Relaxed structures from a DFT study of these cases:
- an O vacancy with added N near the interface of amorphous HfO2 on amorphous In3GaZn2O8
- an O vacancy near the interface of amorphous HfO2 on amorphous In3GaZn2O8

They can include metastable forms and reference structures, such as a clean host or a free molecule. Learned potentials proposed many of the starting structures, and made any amorphous part.

A periodic cell (Ga10Hf40In30NO159Zn20, charge +2, net moment 1 μB), relaxed in r2SCAN:
260
Lattice="11 0 0 0 11 0 0 0 26.6804" pbc="T T T"
O 4.355 5.742 0.346
In 1.731 9.258 0.258
O 5.073 0.022 0.518
Ga 0.854 4.095 0.745
O 3.473 8.263 0.745
In 9.64 1.847 0.934
O 10.534 5.412 0.933
Zn 5.066 1.89 1.06
O 0.406 7.807 1.148
O 7.006 5.311 1.435
Zn 6.915 7.398 1.419
O 7.431 9.649 1.48
O 8.862 7.345 1.599
In 9.627 9.393 1.789
O 0.594 2.626 1.915
In 4.879 9.51 1.949
O 0.717 10.23 1.911
In 1.901 0.969 1.966
O 1.95 5.052 2.01
In 3.665 6.516 2.123
Zn 7.231 0.443 2.201
In 8.888 5.278 2.337
O 3.579 2.184 2.403
Zn 5.906 4.13 2.435
Ga 0.735 6.462 2.411
O 9.253 0.417 2.455
O 6.412 2.285 2.501
O 9.156 3.216 2.755
O 5.402 7.618 2.775
O 3.157 10.435 2.935
Zn 3.027 3.805 3.297
O 2.121 7.329 3.329
O 4.604 5.025 3.495
O 5.817 10.722 3.518
O 10.521 5.915 3.688
In 1.567 9.258 3.671
Zn 4.291 0.892 3.787
Zn 7.755 2.444 3.917
O 10.284 9.097 3.903
In 0.01 3.419 3.951
O 0.737 1.312 4.243
O 7.902 5.639 4.244
In 9.997 0.156 4.463
In 5.804 6.573 4.646
In 9.271 7.388 4.689
O 1.874 3.915 4.832
O 8.046 0.701 4.888
O 7.307 8.073 4.956
In 6.675 9.948 5.268
O 3.594 1.441 5.462
O 7.069 3.111 5.647
O 9.804 3.665 5.627
O 3.889 6.935 5.696
O 1.897 9.354 5.732
Ga 8.108 4.667 5.842
In 1.615 1.242 6.177
In 2.656 5.284 6.182
O 4.79 9.765 6.332
O 6.321 5.477 6.37
O 10.711 0.1 6.485
Ga 3.397 8.519 6.479
O 9.902 7.987 6.598
Zn 5.485 3.594 6.801
Ga 4.349 0.495 6.856
In 7.693 1.436 6.853
Zn 0.347 9.225 6.905
O 7.524 10.377 7.156
O 5.657 1.637 7.45
O 8.864 5.367 7.429
O 1.035 5.573 7.437
O 3.857 4.261 7.514
In 10.607 4.012 7.593
O 2.838 0.402 7.877
O 0.888 2.303 7.903
O 9.104 2.343 8.036
Ga 9.107 7.105 7.96
Zn 6.256 6.087 8.135
O 2.872 8.141 8.228
In 10.399 0.645 8.507
O 7.477 7.551 8.797
O 0.678 9.872 8.778
Zn 1.602 6.742 8.859
O 6.375 4.218 9.017
In 7.139 9.753 9.063
Zn 2.164 1.931 9.34
O 10.422 7.205 9.32
Zn 5.491 1.327 9.446
In 2.875 9.876 9.438
In 4.259 4.437 9.59
O 5.127 10.376 9.594
O 7.37 1.114 9.73
In 8.045 3.24 9.66
O 5.017 6.501 9.707
O 9.161 9.974 9.694
O 9.992 4.279 9.771
O 4.02 2.402 9.897
Ga 10.765 8.969 10.108
O 2.519 5.557 10.24
O 10.451 1.21 10.488
Ga 10.23 5.884 10.639
O 2.306 0.415 10.711
O 1.353 7.976 10.79
In 6.592 7.124 10.859
O 1.671 2.893 11.194
In 3.471 7.176 11.175
In 8.625 0.544 11.301
O 6.848 9.123 11.263
O 3.667 9.167 11.437
N 8.774 6.738 11.542
In 10.635 2.997 11.643
Ga 5.254 10.116 11.602
O 8.5 2.779 11.692
O 7.881 5.707 11.805
Zn 0.794 0.346 11.866
In 3.563 1.845 11.936
O 10.619 9.576 11.959
O 4.098 4.046 12.063
O 10.973 5.144 12.15
O 5.464 0.896 12.234
In 2.082 4.663 12.211
O 5.217 6.782 12.517
In 1.131 8.306 12.878
In 8.836 8.685 12.887
O 10.731 1.4 13.122
Zn 8.038 4.016 13.056
O 8.108 10.732 13.096
O 2.444 6.555 13.197
Ga 4.985 5.092 13.268
O 2.517 0.907 13.517
O 5.167 9.839 13.639
O 10.471 7.398 13.742
O 6.358 4.064 13.838
O 1.148 3.809 13.975
Zn 5.75 8.013 14.022
O 7.6 7.763 14.175
Hf 6.296 0.423 14.283
Zn 3.332 10.319 14.338
O 9.248 4.463 14.423
Hf 10.951 5.534 14.383
O 2.165 8.733 14.635
Zn 9.685 0.571 14.673
Hf 1.092 1.903 14.745
O 4.264 5.291 14.972
O 5.144 1.924 15.118
O 0.407 10.844 15.345
Hf 3.072 6.978 15.358
O 7.984 0.439 15.455
Zn 8.267 6.753 15.613
O 10.355 2.309 15.683
O 4.808 7.973 15.701
Hf 5.757 3.907 15.831
O 1.434 5.872 15.812
O 5.725 10.714 16.15
O 2.393 2.321 16.226
O 9.959 5.936 16.223
O 3.028 10.691 16.269
O 7.431 2.826 16.409
O 6.883 5.477 16.386
Hf 9.246 3.819 16.463
Hf 1.297 9.704 16.725
Hf 4.264 1.163 16.862
O 7.607 7.945 17.089
O 2.396 7.819 17.234
Hf 5.776 8.928 17.222
Hf 7.768 0.953 17.376
O 4.534 3.425 17.352
O 10.734 8.274 17.394
O 0.126 4.104 17.571
Hf 0.605 6.405 17.66
O 9.456 10.708 17.694
Hf 2.025 3.321 17.908
O 8.62 4.681 18.209
O 5.899 1.284 18.298
O 9.221 2.121 18.252
Hf 7.064 6.028 18.362
O 5.266 7.395 18.445
Hf 9.002 8.829 18.376
O 4.454 9.922 18.523
O 7.186 10.053 18.52
O 1.253 10.674 18.488
O 3.328 1.855 18.678
O 2.156 5.196 18.709
O 0.877 2.159 19.132
Hf 10.466 0.587 19.255
O 5.956 4.798 19.315
Hf 3.605 8.17 19.435
Hf 5.202 2.995 19.452
Hf 10.05 3.706 19.45
O 10.669 5.886 19.503
O 8.321 7.202 19.516
O 1.495 7.742 19.758
O 9.991 9.499 20.024
Hf 2.475 0.686 20.122
Hf 5.874 10.716 20.052
O 6.807 2.421 20.489
Hf 1.523 5.795 20.65
O 4.495 1.052 20.737
O 9.8 1.97 20.714
O 8.694 4.521 20.73
O 3.62 6.571 20.668
O 2.698 9.732 20.769
O 5.051 9.039 20.909
O 0.608 0.203 21.023
O 0.47 4.013 21.05
O 4.275 3.697 21.146
Hf 9.285 6.362 21.161
Hf 0.687 9.085 21.215
O 7.305 10.655 21.396
O 2.281 1.942 21.735
O 0.1 6.993 21.884
Hf 7.482 3.468 21.98
Hf 0.294 2.16 22.099
O 8.021 7.627 22.107
Hf 4.399 5.499 22.234
O 6.415 5.198 22.387
O 2.255 5.641 22.545
Hf 3.89 9.143 22.622
Hf 4.14 2.16 22.663
Hf 8.198 9.539 22.683
O 1.953 8.57 22.844
O 10.214 9.406 22.814
O 4.192 0.04 23.125
O 8.869 5.389 23.092
O 6.187 2.361 23.253
O 8.896 2.622 23.276
O 4.796 7.376 23.284
O 4.034 4.059 23.633
O 0.6 0.684 23.732
O 0.44 3.264 23.823
Hf 7.265 6.59 23.811
Hf 1.354 6.864 23.84
O 7.271 8.652 24.282
O 8.614 10.931 24.271
Hf 9.728 4.214 24.544
O 3.216 1.845 24.568
Hf 7.517 1.717 24.688
Hf 10.51 10.257 24.701
O 6.136 0.193 24.926
O 10.935 5.911 24.921
O 3.738 9.205 24.875
O 5.758 5.799 25.006
O 2.807 6.305 25.069
Hf 4.131 0.129 25.267
Hf 1.181 1.906 25.271
O 0.584 8.505 25.254
O 8.062 3.51 25.508
O 8.406 6.272 25.512
Hf 3.875 4.319 25.605
Hf 4.488 7.384 25.602
Hf 7.287 9.894 26.079
O 10.85 0.58 26.209
O 10.615 3.145 26.205
O 9.294 9.155 26.225
O 5.322 3.15 26.334
O 2.189 3.51 26.297
Zn 6.782 4.702 26.305
Hf 10.039 7.121 26.361
O 2.39 0.317 26.515
O 6.033 8.305 26.576
O 7.919 0.97 26.664

A periodic cell (Ga10Hf40In30NO159Zn20, charge +2, net moment 1 μB), relaxed in r2SCAN:
260
Lattice="11 0 0 0 11 0 0 0 26.6804" pbc="T T T"
O 7.902 0.944 0.021
O 4.357 5.739 0.34
In 1.72 9.254 0.263
O 5.06 0.029 0.528
Ga 0.851 4.093 0.746
O 3.467 8.259 0.729
O 10.516 5.406 0.928
In 9.64 1.843 0.953
Zn 5.029 1.905 1.07
O 0.38 7.808 1.147
O 7.01 5.325 1.437
Zn 6.912 7.409 1.446
O 7.426 9.626 1.485
O 8.847 7.346 1.607
In 9.642 9.386 1.793
O 0.585 2.623 1.921
In 4.838 9.509 1.949
O 0.708 10.231 1.913
In 1.891 0.968 1.977
O 1.943 5.059 1.998
Zn 7.197 0.453 2.128
In 3.66 6.509 2.117
O 3.567 2.184 2.421
Zn 5.918 4.133 2.437
In 8.886 5.263 2.356
Ga 0.73 6.463 2.414
O 9.207 0.4 2.467
O 6.419 2.287 2.498
O 9.14 3.199 2.781
O 5.39 7.622 2.771
O 3.136 10.43 2.943
Zn 3.028 3.812 3.321
O 2.115 7.35 3.3
O 4.612 5.025 3.483
O 5.816 10.735 3.479
O 10.504 5.926 3.679
In 1.541 9.262 3.703
Zn 4.268 0.875 3.813
O 10.262 9.096 3.899
Zn 7.728 2.412 3.955
In 0.009 3.391 3.977
O 0.689 1.287 4.259
O 7.888 5.622 4.266
In 9.947 0.135 4.508
In 5.778 6.574 4.668
In 9.253 7.385 4.693
O 1.857 3.969 4.82
O 8.007 0.698 4.947
O 7.288 8.08 4.926
In 6.645 9.953 5.273
O 3.516 1.395 5.461
O 9.818 3.661 5.65
O 7.077 3.098 5.697
O 3.857 6.932 5.67
O 1.862 9.344 5.754
Ga 8.134 4.641 5.858
In 1.552 1.159 6.211
In 2.627 5.298 6.227
O 4.749 9.758 6.271
O 6.305 5.48 6.398
O 10.66 0.054 6.521
Ga 3.376 8.506 6.496
O 9.955 7.923 6.578
Ga 4.275 0.455 6.864
Zn 5.538 3.606 6.857
In 7.655 1.401 6.962
Zn 0.341 9.2 6.982
O 7.433 10.342 7.191
O 5.582 1.617 7.405
O 3.88 4.263 7.497
O 8.837 5.33 7.453
O 1.049 5.556 7.525
In 10.61 3.974 7.649
O 2.759 0.334 7.875
O 0.88 2.264 7.918
Ga 9.158 7.076 7.955
O 9.099 2.303 8.079
Zn 6.449 6.044 8.218
O 2.881 8.126 8.234
In 10.364 0.598 8.58
O 6.385 4.063 8.804
O 7.56 7.569 8.76
O 0.536 9.785 8.868
Zn 1.528 6.782 8.987
In 7.031 9.68 9.09
Zn 2.178 1.939 9.334
Zn 5.435 1.304 9.417
O 10.353 7 9.38
In 2.697 9.824 9.494
In 4.38 4.472 9.576
O 4.959 10.39 9.589
O 7.306 1.128 9.701
O 9.083 9.994 9.747
In 8.037 3.274 9.75
O 10.091 4.135 9.763
O 4.02 2.461 9.866
O 5.378 6.402 9.889
O 2.733 5.705 10.199
Ga 10.606 8.884 10.335
O 10.467 1.141 10.566
O 2.37 0.477 10.733
Ga 9.856 5.748 10.699
O 1.348 8.022 10.659
In 7.08 7.084 11.091
In 3.893 7.199 11.144
O 6.643 9.125 11.14
O 1.689 2.974 11.205
O 8.093 5.255 11.18
In 8.546 0.482 11.277
N 9.18 7.824 11.377
In 10.634 2.977 11.599
O 3.547 9.153 11.584
Ga 5.155 10.148 11.58
O 8.521 2.649 11.75
Zn 0.87 0.417 11.917
In 3.613 1.953 11.915
In 2.071 4.847 12.023
O 4.112 4.119 12.052
O 10.904 5.212 12.136
O 10.929 9.74 12.15
O 5.46 0.916 12.228
O 5.524 6.791 12.611
In 1.475 8.364 12.732
Zn 8.092 4.15 12.913
O 2.718 6.613 13.121
O 8.127 10.769 13.131
O 10.888 1.538 13.238
Ga 5.03 5.118 13.269
O 2.626 1.026 13.563
O 5.227 9.859 13.634
In 9.526 9.163 13.738
O 6.442 4.105 13.804
O 10.823 7.459 13.767
O 1.344 4.048 13.918
Zn 6.039 8.118 14.023
O 7.931 7.885 14.131
Hf 6.363 0.443 14.234
O 9.313 4.425 14.395
Hf 10.983 5.602 14.367
Zn 3.422 10.376 14.358
Hf 1.313 2.239 14.612
O 2.298 8.771 14.646
Zn 9.802 0.813 14.805
O 4.319 5.274 14.988
O 5.207 1.951 15.097
O 10.861 10.155 15.207
Hf 3.169 6.987 15.313
O 8.035 0.472 15.476
Zn 8.271 6.747 15.604
O 4.93 7.962 15.643
O 10.631 2.333 15.757
Hf 5.83 3.905 15.781
O 1.489 5.938 15.81
O 5.705 10.725 16.119
O 2.517 2.507 16.203
O 9.991 5.937 16.206
O 2.853 10.867 16.208
O 7.518 2.841 16.386
Hf 9.322 3.823 16.447
O 6.921 5.497 16.368
Hf 1.252 9.616 16.629
Hf 4.281 1.206 16.825
O 7.621 7.952 17.079
O 2.42 7.886 17.229
Hf 5.788 8.939 17.207
Hf 7.777 0.968 17.381
O 4.682 3.408 17.36
O 10.727 8.234 17.444
O 0.156 4.147 17.596
Hf 0.631 6.403 17.66
O 9.429 10.705 17.721
Hf 2.032 3.342 17.929
O 9.272 2.13 18.217
O 8.646 4.682 18.178
O 5.913 1.272 18.295
Hf 7.069 6.023 18.349
O 5.257 7.394 18.415
Hf 8.998 8.818 18.389
O 1.209 10.65 18.413
O 4.431 9.933 18.488
O 7.173 10.036 18.52
O 3.344 1.874 18.65
O 2.193 5.209 18.717
O 0.896 2.146 19.125
Hf 10.482 0.575 19.232
Hf 5.231 2.997 19.436
O 5.99 4.811 19.358
Hf 3.59 8.175 19.39
Hf 10.055 3.706 19.45
O 10.675 5.879 19.517
O 8.313 7.188 19.516
O 1.486 7.732 19.744
O 9.981 9.485 20.043
Hf 5.877 10.714 20.036
Hf 2.483 0.676 20.072
O 6.826 2.407 20.484
O 4.494 1.052 20.714
O 9.814 1.968 20.708
O 8.699 4.513 20.725
Hf 1.529 5.799 20.653
O 3.617 6.593 20.669
O 2.696 9.725 20.737
O 5.052 9.042 20.882
O 0.624 0.193 20.998
O 0.493 4.003 21.041
O 4.28 3.693 21.133
Hf 9.29 6.356 21.155
Hf 0.69 9.081 21.201
O 7.3 10.654 21.393
O 2.291 1.923 21.706
O 0.102 6.99 21.893
Hf 7.483 3.463 21.976
Hf 0.315 2.15 22.08
O 8.027 7.626 22.104
Hf 4.401 5.492 22.21
O 6.416 5.191 22.388
O 2.262 5.64 22.547
Hf 4.137 2.15 22.644
Hf 3.9 9.133 22.596
Hf 8.203 9.539 22.67
O 1.961 8.569 22.831
O 10.216 9.413 22.814
O 4.197 0.032 23.113
O 8.866 5.378 23.089
O 6.184 2.354 23.254
O 8.873 2.617 23.29
O 4.812 7.371 23.274
O 4.035 4.054 23.622
O 0.6 0.677 23.729
O 0.427 3.252 23.814
Hf 7.258 6.583 23.797
Hf 1.353 6.868 23.833
O 7.268 8.65 24.272
O 8.601 10.927 24.284
Hf 9.723 4.204 24.546
O 3.208 1.835 24.554
Hf 7.5 1.721 24.693
Hf 10.507 10.255 24.698
O 6.13 0.187 24.932
O 10.934 5.907 24.915
O 3.749 9.199 24.863
O 5.759 5.793 25.003
O 2.811 6.307 25.063
Hf 4.123 0.123 25.259
Hf 1.175 1.903 25.268
O 0.582 8.503 25.25
O 8.065 3.495 25.536
O 8.4 6.264 25.504
Hf 3.875 4.316 25.593
Hf 4.489 7.38 25.592
Hf 7.288 9.876 26.049
O 10.838 0.581 26.211
O 10.616 3.14 26.208
O 9.29 9.147 26.227
O 5.321 3.143 26.329
O 2.187 3.508 26.292
Zn 6.783 4.71 26.307
Hf 10.033 7.108 26.352
O 2.384 0.312 26.513
O 6.043 8.3 26.579

A periodic cell (Ga10Hf40In30NO159Zn20, charge +3), relaxed in r2SCAN:
260
Lattice="11 0 0 0 11 0 0 0 26.6804" pbc="T T T"
In 1.747 9.263 0.247
O 4.384 5.748 0.336
O 5.064 0.04 0.522
Ga 0.878 4.093 0.743
O 3.494 8.279 0.749
In 9.665 1.85 0.939
O 10.562 5.417 0.934
Zn 5.059 1.905 1.056
O 0.452 7.806 1.167
O 7.021 5.335 1.436
Zn 6.946 7.424 1.389
O 7.436 9.655 1.47
O 8.892 7.362 1.609
In 9.632 9.419 1.791
In 1.926 0.981 1.939
O 0.616 2.635 1.93
O 0.725 10.248 1.901
O 1.981 5.058 2.006
In 4.881 9.537 1.957
In 3.682 6.526 2.098
Zn 7.227 0.457 2.163
In 8.911 5.289 2.322
O 3.587 2.207 2.419
Zn 5.907 4.134 2.399
Ga 0.776 6.462 2.426
O 9.25 0.436 2.478
O 6.428 2.299 2.479
O 9.172 3.234 2.757
O 5.417 7.635 2.755
O 3.153 10.455 2.965
Zn 3.031 3.825 3.323
O 2.17 7.318 3.384
O 4.625 5.045 3.496
O 5.817 10.753 3.522
O 10.554 5.913 3.689
In 1.556 9.256 3.652
Zn 4.282 0.914 3.816
Zn 7.777 2.421 3.891
O 10.296 9.124 3.905
In 0.004 3.467 3.973
O 7.948 5.671 4.241
O 0.7 1.374 4.296
In 9.993 0.172 4.503
In 5.899 6.572 4.548
In 9.299 7.407 4.674
O 8.053 0.721 4.939
O 1.881 4.005 4.864
O 7.325 8.12 4.947
In 6.662 9.987 5.287
O 3.586 1.579 5.466
O 7.055 3.124 5.589
O 9.813 3.706 5.66
O 1.809 9.316 5.726
Ga 8.098 4.676 5.847
O 4.053 7.004 5.992
In 1.565 1.336 6.206
In 2.611 5.369 6.232
O 6.289 5.467 6.306
O 4.734 9.873 6.324
Zn 5.367 3.617 6.514
Ga 3.337 8.646 6.501
O 10.693 0.107 6.551
O 9.869 7.943 6.616
Ga 4.311 0.604 6.863
In 7.647 1.507 6.894
Zn 0.282 9.211 6.961
O 7.386 10.477 7.205
O 8.796 5.352 7.447
O 5.596 1.781 7.459
O 3.962 4.43 7.505
O 1.041 5.659 7.546
Zn 5.446 6.635 7.58
In 10.57 4.105 7.652
O 2.748 0.444 7.813
Ga 8.793 7.141 7.845
O 0.839 2.38 7.935
O 9.069 2.412 8.077
O 2.794 8.237 8.238
O 7.072 7.679 8.306
In 10.334 0.671 8.554
O 0.509 9.783 8.894
Zn 1.717 6.746 8.983
In 6.928 9.716 9.048
Zn 2.095 2.07 9.38
In 2.718 9.975 9.396
Zn 5.42 1.369 9.461
O 4.928 6.658 9.47
In 4.425 4.5 9.591
O 9.447 7.353 9.573
O 4.901 10.467 9.622
In 8.079 3.328 9.723
O 8.952 10.108 9.723
O 7.273 1.297 9.754
O 3.975 2.5 9.842
O 10.049 4.396 9.828
O 6.552 4.64 9.845
Ga 10.4 8.922 10.138
O 2.702 5.618 10.294
In 6.83 6.795 10.374
O 10.388 1.224 10.538
O 2.26 0.503 10.702
Ga 10.302 6.048 10.731
O 0.696 7.417 10.654
O 6.481 8.868 10.985
O 1.661 2.943 11.213
In 3.86 7.141 11.214
In 8.486 0.564 11.289
O 3.257 9.074 11.429
Ga 5.088 10.021 11.546
In 10.634 3.034 11.645
O 8.533 2.785 11.749
N 8.492 6.217 11.672
Zn 0.733 0.353 11.861
In 3.572 1.872 11.905
O 10.767 9.578 11.964
O 4.113 3.991 12.1
In 2.126 4.739 12.145
O 5.406 0.815 12.217
O 10.985 5.111 12.235
O 5.521 6.614 12.426
In 1.333 8.242 12.656
O 8.285 5.97 12.832
O 2.678 6.591 13.103
O 8.043 10.724 13.083
O 10.815 1.456 13.224
Zn 8.099 3.65 13.334
Ga 5.076 5.01 13.254
O 2.581 0.923 13.53
O 5.122 9.698 13.486
O 10.706 7.383 13.71
In 9.468 9.142 13.777
O 6.398 3.952 13.884
Zn 6.003 7.966 13.858
O 1.347 3.919 14.002
Hf 6.257 0.327 14.227
O 7.862 7.96 14.267
Zn 3.346 10.26 14.308
Hf 10.968 5.519 14.386
O 9.475 4.115 14.49
Hf 1.286 2.095 14.648
O 2.208 8.688 14.568
Zn 9.738 0.754 14.851
O 4.306 5.22 14.943
O 5.199 1.871 15.157
O 10.805 10.091 15.158
Hf 3.144 6.957 15.281
O 7.933 0.429 15.469
O 4.93 7.867 15.562
Zn 8.242 6.718 15.655
O 1.462 5.897 15.781
O 10.663 2.132 15.861
Hf 5.761 3.864 15.869
O 5.535 10.557 15.99
O 2.761 10.791 16.149
O 2.529 2.412 16.199
O 9.944 5.867 16.178
O 7.509 2.823 16.417
O 6.864 5.462 16.386
Hf 9.374 3.713 16.53
Hf 1.19 9.557 16.638
Hf 4.211 1.075 16.818
O 7.608 7.889 17.121
O 2.376 7.857 17.17
Hf 5.77 8.847 17.154
Hf 7.781 0.962 17.394
O 4.557 3.444 17.414
O 10.686 8.179 17.441
O 0.199 4.111 17.59
Hf 0.63 6.358 17.659
O 9.432 10.689 17.715
Hf 2.104 3.312 17.917
O 5.897 1.238 18.226
O 9.288 2.124 18.221
O 8.671 4.668 18.193
Hf 7.089 5.978 18.369
O 5.224 7.346 18.385
Hf 8.977 8.802 18.408
O 4.423 9.901 18.427
O 1.195 10.601 18.403
O 7.151 10.017 18.45
O 3.349 1.786 18.633
O 2.202 5.199 18.701
O 0.931 2.127 19.121
Hf 10.504 0.559 19.222
Hf 5.228 2.949 19.441
O 6.012 4.755 19.365
Hf 3.602 8.155 19.398
Hf 10.102 3.695 19.482
O 10.695 5.854 19.517
O 8.318 7.166 19.533
O 1.508 7.715 19.728
O 9.985 9.468 20.04
Hf 5.874 10.675 20
Hf 2.487 0.658 20.094
O 6.853 2.357 20.439
O 4.515 1.03 20.698
O 9.838 1.956 20.702
O 8.732 4.496 20.741
Hf 1.557 5.785 20.652
O 3.639 6.565 20.662
O 2.704 9.71 20.736
O 5.045 9.014 20.846
O 0.627 0.174 20.995
O 0.528 3.986 21.047
O 4.306 3.668 21.133
Hf 9.308 6.348 21.173
Hf 0.699 9.062 21.199
O 7.309 10.603 21.336
O 2.308 1.903 21.713
Hf 7.484 3.43 21.943
O 0.13 6.979 21.879
Hf 0.327 2.13 22.091
O 8.041 7.623 22.101
Hf 4.435 5.483 22.217
O 6.451 5.178 22.383
O 2.288 5.632 22.547
Hf 4.16 2.136 22.65
Hf 3.908 9.124 22.594
Hf 8.223 9.537 22.657
O 1.974 8.562 22.829
O 10.237 9.398 22.809
O 4.224 0.018 23.103
O 8.912 5.41 23.098
O 6.204 2.333 23.227
O 8.896 2.627 23.261
O 4.823 7.371 23.263
O 4.064 4.044 23.62
O 0.623 0.672 23.722
O 0.453 3.248 23.81
Hf 7.297 6.589 23.807
Hf 1.378 6.857 23.835
O 7.303 8.656 24.266
O 8.63 10.935 24.255
O 3.233 1.826 24.549
Hf 9.751 4.21 24.535
Hf 7.534 1.722 24.683
Hf 10.525 10.252 24.692
O 6.152 0.195 24.932
O 10.964 5.904 24.925
O 3.748 9.195 24.86
O 5.783 5.801 24.993
O 2.833 6.3 25.065
Hf 4.149 0.116 25.254
Hf 1.198 1.903 25.262
O 0.603 8.498 25.254
O 8.083 3.515 25.502
O 8.432 6.289 25.52
Hf 3.894 4.323 25.59
Hf 4.514 7.385 25.587
Hf 7.316 9.892 26.059
O 10.867 0.583 26.199
O 10.64 3.147 26.204
O 9.323 9.161 26.231
O 5.342 3.164 26.333
O 2.215 3.502 26.294
Zn 6.807 4.713 26.302
Hf 10.075 7.12 26.366
O 2.406 0.318 26.507
O 6.055 8.313 26.551
O 7.946 0.969 26.659
